Relaxed surfaces of Sc3C4 (P4/m)

Miller indices refer to the conventional cell with roughly a = 7.5 Å, c = 15.3 Å. A slab's termination, or an adsorbate's site, needn't be the most stable one. Unless it was free, the lattice is the bulk crystal's, which may come from another functional.

A (101) slab (80 C and 60 Sc atoms), relaxed in r2SCAN with the first 52 atoms held:
140
Lattice="7.5044 0 0 0 16.9947 0 0 0 28.2725" pbc="T T F"
Sc 0.768 1.262 11.664
Sc 3.015 9.691 11.803
C 6.102 6.606 11.885
C 0 13.366 11.905
Sc 5.894 3.491 12.073
Sc 5.253 11.969 12.089
C 5.209 15.396 12.078
C 2.951 0.867 12.467
Sc 3.752 6.137 12.529
C 0.797 9.347 12.501
C 0.741 3.365 12.788
Sc 0 15.225 12.819
C 2.967 12.199 12.893
Sc 5.129 0.552 13.106
C 1.057 4.622 13.113
Sc 5.973 9.036 13.134
C 2.56 13.462 13.13
Sc 2.993 2.881 13.314
C 1.402 5.913 13.293
Sc 0.782 11.321 13.408
C 2.296 14.742 13.408
C 3.752 8.113 13.502
C 3.752 9.307 14.089
C 5.209 2.678 14.183
Sc 6.722 6.1 14.183
C 6.102 11.507 14.297
Sc 4.512 14.54 14.277
C 4.945 3.959 14.461
Sc 1.532 8.385 14.457
C 6.447 12.798 14.478
Sc 2.376 16.869 14.485
C 4.537 5.222 14.698
Sc 0 2.196 14.771
C 6.764 14.056 14.803
C 6.707 8.073 15.09
Sc 3.752 11.283 15.062
C 4.553 16.554 15.124
C 2.296 2.024 15.512
Sc 2.252 5.451 15.501
Sc 1.61 13.93 15.517
C 0 4.054 15.686
C 1.402 10.814 15.706
Sc 4.49 7.73 15.788
Sc 6.736 16.159 15.927
Sc 6.722 9.995 16.1
C 3.752 13.415 16.111
Sc 4.512 1.458 16.203
C 0 5.196 16.248
C 2.56 3.025 16.358
C 2.309 7.406 16.447
C 1.481 15.904 16.443
C 1.057 11.745 16.618
Sc 6.424 9.812 7.14
Sc 4.576 0.845 7.625
C 4.815 7.819 7.817
C 6.442 16.294 7.846
Sc 2.439 3.296 7.92
C 6.798 0.566 8.033
C 4.461 9.112 7.969
Sc 1.313 11.885 8.029
C 5.827 15.15 7.992
C 5.273 6.626 8.058
C 6.686 11.58 8.312
C 4.452 2.866 8.391
C 0.067 8.633 8.364
Sc 7.458 6.218 8.501
Sc 3.742 14.755 8.613
Sc 1.491 0.272 8.776
C 2.178 5.43 8.773
Sc 2.349 8.763 8.802
C 1.447 14.031 9.009
Sc 6.692 2.518 9.196
Sc 4.532 11.053 9.247
Sc 4.499 4.881 9.439
Sc 6.664 13.459 9.354
C 3.676 16.777 9.357
C 1.479 2.302 9.605
C 0.207 8.086 9.603
C 2.506 6.383 9.651
C 2.283 10.807 9.667
C 1.136 15.021 9.869
C 6.768 4.703 10.129
Sc 5.344 8.054 10.073
Sc 5.914 16.573 10.145
Sc 3.737 1.899 10.446
Sc 0.02 10.264 10.361
C 4.502 13.405 10.393
C 3.073 7.278 10.491
C 0.757 16.088 10.628
Sc 1.592 4.2 10.737
Sc 2.22 12.699 10.774
C 6.458 5.711 10.961
C 6.027 1.551 11.115
C 5.208 10.031 11.1
C 4.925 14.396 11.231
C 7.474 12.211 11.337
Sc 2.968 15.991 11.432
C 3.747 4.025 11.464
Sc 0.815 7.417 11.521
Sc 5.271 4.748 16.79
Sc 5.907 13.23 16.846
C 6.756 1.3 16.925
C 4.442 10.155 17.089
Sc 3.765 15.544 17.145
C 2.977 4.004 17.205
Sc 7.473 7.145 17.254
C 0.737 12.747 17.448
Sc 1.587 0.868 17.452
Sc 2.193 9.374 17.471
C 6.402 2.376 17.657
C 5.216 6.643 17.864
C 5 11.055 17.928
C 7.316 9.305 18.043
C 6.019 15.132 17.976
Sc 2.997 12.56 18.146
Sc 0.812 4.012 18.249
C 3.828 0.661 18.272
Sc 0.802 14.916 18.383
C 6.025 3.348 18.483
Sc 3.008 6.331 18.458
Sc 5.993 0.18 18.803
Sc 5.118 8.665 18.79
C 5.325 12.007 18.807
Sc 3.697 2.849 19.097
Sc 0.041 11.215 19.1
C 0.753 5.898 19.228
C 3.051 14.574 19.199
C 7.315 8.853 19.331
C 2.957 8.344 19.548
C 2.218 10.841 19.493
C 1.591 2.266 19.565
Sc 6.06 5.518 19.574
C 0.673 16.834 19.566
C 1.004 1.118 19.735
C 2.637 9.632 19.728
Sc 5.063 14.127 19.657
Sc 2.894 16.597 19.96
C 3.844 4.794 20.331
Sc 1.059 7.57 20.455
C 4.373 5.696 21.033

A (101) slab (80 C and 60 Sc atoms), relaxed in r2SCAN with the first 55 atoms held:
140
Lattice="7.5044 0 0 0 16.9947 0 0 0 28.6403" pbc="T T F"
Sc 0.768 1.262 11.664
Sc 3.015 9.691 11.803
C 6.102 6.606 11.885
C 0 13.366 11.905
Sc 5.894 3.491 12.073
Sc 5.253 11.969 12.089
C 5.209 15.396 12.078
C 2.951 0.867 12.467
Sc 3.752 6.137 12.529
C 0.797 9.347 12.501
C 0.741 3.365 12.788
Sc 0 15.225 12.819
C 2.967 12.199 12.893
Sc 5.129 0.552 13.106
C 1.057 4.622 13.113
Sc 5.973 9.036 13.134
C 2.56 13.462 13.13
Sc 2.993 2.881 13.314
C 1.402 5.913 13.293
Sc 0.782 11.321 13.408
C 2.296 14.742 13.408
C 3.752 8.113 13.502
C 3.752 9.307 14.089
C 5.209 2.678 14.183
Sc 6.722 6.1 14.183
C 6.102 11.507 14.297
Sc 4.512 14.54 14.277
C 4.945 3.959 14.461
Sc 1.532 8.385 14.457
C 6.447 12.798 14.478
Sc 2.376 16.869 14.485
C 4.537 5.222 14.698
Sc 0 2.196 14.771
C 6.764 14.056 14.803
C 6.707 8.073 15.09
Sc 3.752 11.283 15.062
C 4.553 16.554 15.124
C 2.296 2.024 15.512
Sc 2.252 5.451 15.501
Sc 1.61 13.93 15.517
C 0 4.054 15.686
C 1.402 10.814 15.706
Sc 4.49 7.73 15.788
Sc 6.736 16.159 15.927
Sc 6.722 9.995 16.1
C 3.752 13.415 16.111
Sc 4.512 1.458 16.203
C 0 5.196 16.248
C 2.56 3.025 16.358
C 2.309 7.406 16.447
C 1.481 15.904 16.443
C 1.057 11.745 16.618
C 6.764 1.338 16.907
Sc 5.253 4.76 16.905
Sc 5.894 13.259 16.881
Sc 6.469 9.895 7.17
Sc 4.598 0.85 7.62
C 4.862 7.782 7.823
C 6.473 16.289 7.83
Sc 2.454 3.271 7.912
C 5.887 15.127 7.921
C 6.811 0.564 8.043
C 4.512 9.067 7.958
C 5.306 6.586 8.084
C 0.169 8.566 8.33
C 4.467 2.861 8.387
C 6.468 11.464 8.439
Sc 7.469 6.202 8.49
Sc 3.799 14.761 8.587
C 2.179 5.4 8.742
Sc 1.496 0.248 8.781
Sc 2.391 8.796 8.786
Sc 6.811 13.359 9.129
Sc 6.702 2.512 9.201
C 1.606 14.289 9.159
Sc 4.518 10.989 9.279
Sc 4.511 4.87 9.434
C 3.709 16.777 9.352
C 1.489 2.289 9.607
C 2.512 6.354 9.611
C 0.172 8.093 9.592
C 2.355 10.679 9.831
C 1.097 15.159 9.998
C 6.778 4.696 10.138
Sc 5.315 8.036 10.108
Sc 5.923 16.572 10.144
Sc 0.053 10.289 10.266
Sc 3.744 1.889 10.447
C 4.551 13.434 10.356
C 3.054 7.24 10.469
Sc 1.602 4.198 10.733
Sc 2.237 12.628 10.656
C 0.704 16.201 10.74
C 6.468 5.71 10.96
C 6.022 1.552 11.116
C 5.23 10.022 11.151
C 4.933 14.409 11.212
C 0.003 12.235 11.304
Sc 2.964 15.967 11.421
C 3.749 4.02 11.463
Sc 0.797 7.423 11.532
C 4.438 10.157 17.098
Sc 3.764 15.549 17.144
C 2.972 4.023 17.191
Sc 7.463 7.145 17.282
Sc 1.607 0.863 17.437
C 0.728 12.748 17.449
Sc 2.18 9.361 17.491
C 6.392 2.389 17.674
C 5.24 6.648 17.94
C 4.99 11.057 17.939
C 7.332 9.318 18.014
C 6.032 15.155 18.012
Sc 0.757 3.981 18.18
Sc 2.989 12.564 18.151
C 3.806 0.65 18.256
Sc 0.819 14.954 18.389
C 6.058 3.352 18.533
Sc 3.04 6.318 18.456
Sc 6.003 0.204 18.818
Sc 5.157 8.682 18.802
C 5.318 12.011 18.818
Sc 3.77 2.812 19.008
Sc 0.032 11.217 19.08
C 3.03 14.578 19.196
C 7.389 8.791 19.28
C 0.755 0.017 19.529
C 0.806 5.731 19.534
C 3.003 8.355 19.536
C 2.201 10.836 19.524
Sc 5.957 5.443 19.695
C 2.663 9.637 19.735
Sc 5.039 14.152 19.685
C 1.084 1.27 19.797
C 1.58 2.496 19.877
Sc 2.952 16.599 19.972
C 3.879 4.676 20.173
Sc 1.12 7.684 20.5
Sc 1.878 4.475 20.945
C 3.913 5.631 21.07

A (100) slab (80 C and 60 Sc atoms), relaxed in r2SCAN with the first 55 atoms held:
140
Lattice="7.5044 0 0 0 15.2481 0 0 0 29.1681" pbc="T T F"
Sc 1.532 0 11.94
C 1.402 2.731 11.987
Sc 5.894 5.443 11.962
C 6.023 7.624 12.003
Sc 5.894 9.805 11.962
C 1.402 12.517 11.987
C 1.057 3.969 12.395
C 1.057 11.279 12.395
C 6.707 0 12.645
Sc 0.768 7.624 12.579
Sc 6.722 2.171 12.703
C 0.741 5.241 12.659
C 0.741 10.007 12.659
Sc 6.722 13.077 12.703
Sc 2.993 5.443 13.344
Sc 2.993 9.805 13.344
Sc 4.49 0 13.423
C 2.951 7.624 13.473
C 4.537 2.731 13.552
C 4.537 12.517 13.552
C 4.945 3.969 13.897
C 4.945 11.279 13.897
C 2.309 0 14.157
Sc 2.252 2.171 14.172
C 5.209 5.241 14.214
Sc 5.129 7.624 14.186
C 5.209 10.007 14.214
Sc 2.252 13.077 14.172
Sc 0 0 14.954
C 0 2.07 14.954
C 0 3.343 14.954
Sc 0 5.414 14.954
Sc 0 9.834 14.954
C 0 11.905 14.954
C 0 13.178 14.954
Sc 5.253 2.171 15.737
C 2.296 5.241 15.695
Sc 2.376 7.624 15.722
C 2.296 10.007 15.695
Sc 5.253 13.077 15.737
C 5.195 0 15.752
C 2.56 3.969 16.012
C 2.56 11.279 16.012
C 2.967 2.731 16.356
C 4.553 7.624 16.436
C 2.967 12.517 16.356
Sc 3.015 0 16.486
Sc 4.512 5.443 16.565
Sc 4.512 9.805 16.565
Sc 0.782 2.171 17.206
C 6.764 5.241 17.25
C 6.764 10.007 17.25
Sc 0.782 13.077 17.206
C 0.797 0 17.264
Sc 6.736 7.624 17.33
C 6.909 3.41 7.083
C 6.909 11.838 7.083
C 7.273 2.207 7.284
C 7.273 13.041 7.284
Sc 7.288 0 7.64
Sc 0.114 5.411 7.606
Sc 0.114 9.837 7.606
C 2.242 5.253 8.17
C 2.242 9.995 8.17
C 5.158 0 8.321
Sc 5.144 2.155 8.281
Sc 2.399 7.624 8.343
Sc 5.144 13.093 8.281
C 2.558 3.985 8.447
C 2.558 11.264 8.447
C 2.993 2.794 8.862
C 2.993 12.455 8.862
C 4.501 7.624 8.984
Sc 4.446 5.416 9.146
Sc 4.446 9.832 9.146
Sc 3.075 0 9.196
C 0.82 0 9.61
Sc 0.778 2.197 9.583
Sc 0.778 13.052 9.583
C 6.755 5.199 9.705
C 6.755 10.049 9.705
Sc 6.702 7.624 9.81
C 6.406 3.924 9.994
C 6.406 11.324 9.994
C 6.117 2.669 10.385
C 1.481 7.624 10.382
C 6.117 12.579 10.385
Sc 5.975 0 10.509
Sc 1.599 5.431 10.476
Sc 1.599 9.817 10.476
C 3.748 0.675 11.246
Sc 3.73 2.85 11.225
C 3.749 5.245 11.202
Sc 3.756 7.624 11.237
C 3.749 10.003 11.202
Sc 3.73 12.398 11.225
C 3.748 14.573 11.246
C 6.46 3.968 17.518
C 6.46 11.28 17.518
Sc 6.002 0 17.88
C 6.133 2.715 17.918
Sc 1.588 5.44 17.925
C 1.461 7.624 17.933
Sc 1.588 9.808 17.925
C 6.133 12.533 17.918
C 3.77 0.672 18.62
C 3.77 14.576 18.62
Sc 3.766 2.837 18.679
C 3.741 5.238 18.701
Sc 3.744 7.624 18.663
C 3.741 10.01 18.701
Sc 3.766 12.411 18.679
Sc 1.529 0 19.448
Sc 5.886 5.416 19.547
Sc 5.886 9.832 19.547
C 6.02 7.624 19.638
C 1.422 2.545 19.69
C 1.422 12.703 19.69
C 1.084 3.841 19.971
C 1.084 11.407 19.971
C 6.703 0 20.072
Sc 6.69 2.124 20.116
Sc 0.785 7.624 20.069
Sc 6.69 13.124 20.116
C 0.735 5.098 20.159
C 0.735 10.15 20.159
Sc 4.56 0 20.641
Sc 2.971 5.44 20.736
Sc 2.971 9.808 20.736
C 2.928 7.624 20.883
C 4.618 2.709 21.034
C 4.618 12.539 21.034
C 4.857 3.979 21.484
C 4.857 11.269 21.484
C 2.574 0 21.568
Sc 2.549 2.034 21.637
Sc 4.962 7.624 21.604
Sc 2.549 13.214 21.637
C 5.003 5.25 21.753
C 5.003 9.998 21.753

A (001) slab (40 C and 30 Sc atoms), relaxed in r2SCAN with the first 24 atoms held:
70
Lattice="7.5044 0 0 0 7.5044 0 0 0 28.7435" pbc="T T F"
C 0 0 11.458
C 4.945 1.057 12.085
C 1.057 2.56 12.085
C 6.447 4.945 12.085
C 2.56 6.447 12.085
C 5.209 0.741 13.356
C 0.741 2.296 13.356
C 3.752 3.752 13.359
C 6.764 5.209 13.356
C 2.296 6.764 13.356
Sc 0 0 13.529
Sc 2.993 1.61 13.559
Sc 5.894 2.993 13.559
Sc 1.61 4.512 13.559
Sc 4.512 5.894 13.559
Sc 5.129 0.768 15.74
C 2.951 1.481 15.74
Sc 0.768 2.376 15.74
C 6.023 2.951 15.74
Sc 3.752 3.752 15.74
C 1.481 4.553 15.74
Sc 6.736 5.129 15.74
C 4.553 6.023 15.74
Sc 2.376 6.736 15.74
C 3.752 3.752 7.452
Sc 0 0 8.04
Sc 4.529 1.406 8.221
Sc 1.406 2.976 8.221
Sc 6.099 4.529 8.221
Sc 2.976 6.099 8.221
C 2.28 0.773 8.296
C 6.732 2.28 8.296
C 0.773 5.224 8.296
C 5.224 6.732 8.296
C 3.752 3.752 8.72
C 0 0 10.183
Sc 2.247 0.788 10.37
Sc 6.717 2.247 10.37
Sc 0.788 5.258 10.37
Sc 5.258 6.717 10.37
C 4.528 1.425 10.852
C 1.425 2.976 10.852
C 6.08 4.528 10.852
C 2.976 6.08 10.852
Sc 3.752 3.752 11.07
Sc 2.996 1.586 17.899
Sc 5.918 2.996 17.899
Sc 1.586 4.509 17.899
Sc 4.509 5.918 17.899
C 5.222 0.722 18.125
C 0.722 2.283 18.125
C 3.752 3.752 18.145
C 6.783 5.222 18.125
C 2.283 6.783 18.125
Sc 0 0 18.389
C 4.939 1.085 19.383
C 1.085 2.565 19.383
C 6.419 4.939 19.383
C 2.565 6.419 19.383
Sc 3.752 3.752 20.276
C 0 0 20.487
C 4.481 1.439 20.603
C 1.439 3.024 20.603
C 6.065 4.481 20.603
C 3.024 6.065 20.603
Sc 2.07 0.737 21.046
Sc 6.768 2.07 21.046
Sc 0.737 5.434 21.046
Sc 5.434 6.768 21.046
C 0 0 21.92

A (110) slab (80 C and 60 Sc atoms), relaxed in r2SCAN:
140
Lattice="10.6129 0 0 0 15.2481 0 0 0 26.5253" pbc="T T F"
C 0.992 5.371 7.483
C 0.992 9.877 7.483
Sc 0.968 7.624 7.649
C 1.085 4.109 7.845
C 1.085 11.139 7.845
Sc 6.481 2.063 8.445
Sc 6.481 13.185 8.445
C 1.227 2.987 8.549
C 1.227 12.261 8.549
C 6.602 0 8.642
Sc 9.639 5.396 8.638
C 9.543 7.624 8.585
Sc 9.639 9.852 8.638
Sc 1.052 0 8.781
C 4.897 3.131 9.417
C 4.897 12.117 9.417
C 7.425 5.328 9.538
C 7.425 9.92 9.538
C 2.959 0 9.632
Sc 2.992 2.169 9.579
C 8.306 2.811 9.582
C 7.795 4.044 9.554
Sc 1.972 5.388 9.62
C 2.069 7.624 9.606
Sc 7.624 7.624 9.55
Sc 1.972 9.86 9.62
C 7.795 11.204 9.554
C 8.306 12.437 9.582
Sc 2.992 13.079 9.579
Sc 8.468 0 9.787
Sc 5.248 0 10.53
C 10.569 0.682 10.611
C 5.29 2.43 10.565
Sc 10.573 2.847 10.575
Sc 10.573 12.401 10.575
C 5.29 12.818 10.565
C 10.569 14.567 10.611
Sc 5.41 4.789 10.667
C 10.597 5.248 10.662
Sc 0 7.624 10.65
C 10.597 10 10.662
Sc 5.41 10.46 10.667
C 3.209 5.168 11.65
Sc 8.571 5.413 11.628
Sc 8.571 9.835 11.628
C 3.209 10.08 11.65
Sc 2.058 0 11.729
C 7.471 0 11.712
Sc 7.39 2.166 11.664
C 2.73 3.914 11.678
Sc 3.063 7.624 11.685
C 8.417 7.624 11.678
C 2.73 11.334 11.678
Sc 7.39 13.082 11.664
C 2.193 2.697 11.767
C 2.193 12.551 11.767
Sc 9.579 0 12.714
Sc 4.315 2.169 12.709
C 6.404 5.175 12.734
Sc 0.991 5.427 12.685
Sc 0.991 9.821 12.685
C 6.404 10.073 12.734
Sc 4.315 13.079 12.709
C 4.267 0 12.767
C 9.485 2.676 12.798
C 1.05 7.624 12.838
Sc 6.445 7.624 12.845
C 9.485 12.572 12.798
C 6.332 3.887 13.132
C 6.332 11.361 13.132
C 9.587 3.887 13.394
C 9.587 11.361 13.394
C 6.434 2.676 13.727
C 4.256 7.624 13.687
Sc 9.474 7.624 13.681
C 6.434 12.572 13.727
C 1.039 0 13.758
Sc 6.34 0 13.812
Sc 0.992 2.169 13.816
C 9.515 5.175 13.792
Sc 4.315 5.427 13.84
Sc 4.315 9.821 13.84
C 9.515 10.073 13.792
Sc 0.992 13.079 13.816
Sc 3.248 0 14.797
C 8.448 0 14.813
C 3.113 2.697 14.758
C 2.576 3.914 14.848
Sc 2.243 7.624 14.841
C 7.503 7.624 14.847
C 2.576 11.334 14.848
C 3.113 12.551 14.758
Sc 8.529 2.166 14.862
C 2.097 5.168 14.875
Sc 7.348 5.413 14.897
Sc 7.348 9.835 14.897
C 2.097 10.08 14.875
Sc 8.529 13.082 14.862
C 5.351 0.682 15.914
Sc 10.509 4.789 15.858
C 5.322 5.248 15.864
Sc 5.307 7.624 15.875
C 5.322 10 15.864
Sc 10.509 10.46 15.858
C 5.351 14.567 15.914
Sc 0.058 0 15.995
C 0.017 2.43 15.96
Sc 5.346 2.847 15.95
Sc 5.346 12.401 15.95
C 0.017 12.818 15.96
Sc 7.451 0 16.739
C 2.347 0 16.894
Sc 2.315 2.169 16.946
C 7.613 2.811 16.943
Sc 3.335 5.388 16.905
C 3.237 7.624 16.919
Sc 3.335 9.86 16.905
C 7.613 12.437 16.943
Sc 2.315 13.079 16.946
C 8.125 4.044 16.972
C 8.494 5.328 16.987
Sc 8.296 7.624 16.975
C 8.494 9.92 16.987
C 8.125 11.204 16.972
C 0.409 3.131 17.109
C 0.409 12.117 17.109
Sc 4.255 0 17.744
C 9.317 0 17.884
Sc 6.281 5.396 17.887
C 6.377 7.624 17.941
Sc 6.281 9.852 17.887
C 4.08 2.987 17.976
C 4.08 12.261 17.976
Sc 9.438 2.063 18.08
Sc 9.438 13.185 18.08
C 4.221 4.109 18.681
C 4.221 11.139 18.681
Sc 4.339 7.624 18.876
C 4.315 5.371 19.042
C 4.315 9.877 19.042
